Relaxed crystal structures

AgCuHgSiS4 (Pc), relaxed in r2SCAN:
{"group": "Pn", "cell": {"a": 7.712, "b": 6.66, "c": 6.447, "beta": 90.3}, "sites": [["Ag", "2a", 0.25, 0.3309, 0], ["Cu", "2a", 0.7453, 0.3192, -0.0094], ["Hg", "2a", 0.0001, 0.8546, 0.9908], ["Si", "2a", -0.0009, 0.1786, 0.4828], ["S", "2a", 0.9815, 0.1986, 0.8129], ["S", "2a", 0.0136, 0.8714, 0.387], ["S", "2a", 0.2216, 0.3485, 0.3872], ["S", "2a", 0.7768, 0.3173, 0.3434]]}

Hg2CdSeS2 (Cmc21), relaxed in r2SCAN:
{"group": "Cmc2_1", "cell": {"a": 12.705, "b": 7.34, "c": 6.924}, "sites": [["Hg", "8b", 0.1712, 0.1631, 0], ["Cd", "4a", 0, 0.3227, 0.4833], ["Se", "4a", 0, 0.333, 0.8669], ["S", "8b", 0.1673, 0.1652, 0.3712]]}

HgSnS3 (Cc), relaxed in r2SCAN:
{"group": "Cc", "cell": {"a": 12.269, "b": 7.136, "c": 7.456, "beta": 121.46}, "sites": [["Sn", "4a", 0, 0.0811, 0], ["Hg", "4a", 0.3552, 0.1551, 0.0339], ["S", "4a", 0.1388, 0.0624, 0.3837], ["S", "4a", 0.4824, 0.0924, 0.4113], ["S", "4a", 0.8065, 0.0859, 0.2952]]}
